Relaxed crystal structures

ZrWN2 (Pnma), relaxed in r2SCAN:
{"group": "Pnma", "cell": {"a": 5.546, "b": 3.057, "c": 10.436}, "sites": [["Zr", "4c", 0.0876, 0.25, 0.1521], ["W", "4c", 0.4315, 0.25, 0.9054], ["N", "4c", 0.1624, 0.25, 0.7547], ["N", "4c", 0.2776, 0.25, 0.4982]]}

HfWN2 (Pnma), relaxed in r2SCAN:
{"group": "Pnma", "cell": {"a": 5.509, "b": 3.031, "c": 10.427}, "sites": [["Hf", "4c", 0.0904, 0.25, 0.152], ["W", "4c", 0.431, 0.25, 0.9044], ["N", "4c", 0.1582, 0.25, 0.7566], ["N", "4c", 0.2819, 0.25, 0.5009]]}

TiWN2 (Pnma), relaxed in r2SCAN:
{"group": "Pnma", "cell": {"a": 5.427, "b": 2.93, "c": 10.055}, "sites": [["Ti", "4c", 0.0999, 0.25, 0.1511], ["W", "4c", 0.4209, 0.25, 0.9028], ["N", "4c", 0.1443, 0.25, 0.7585], ["N", "4c", 0.2902, 0.25, 0.5013]]}
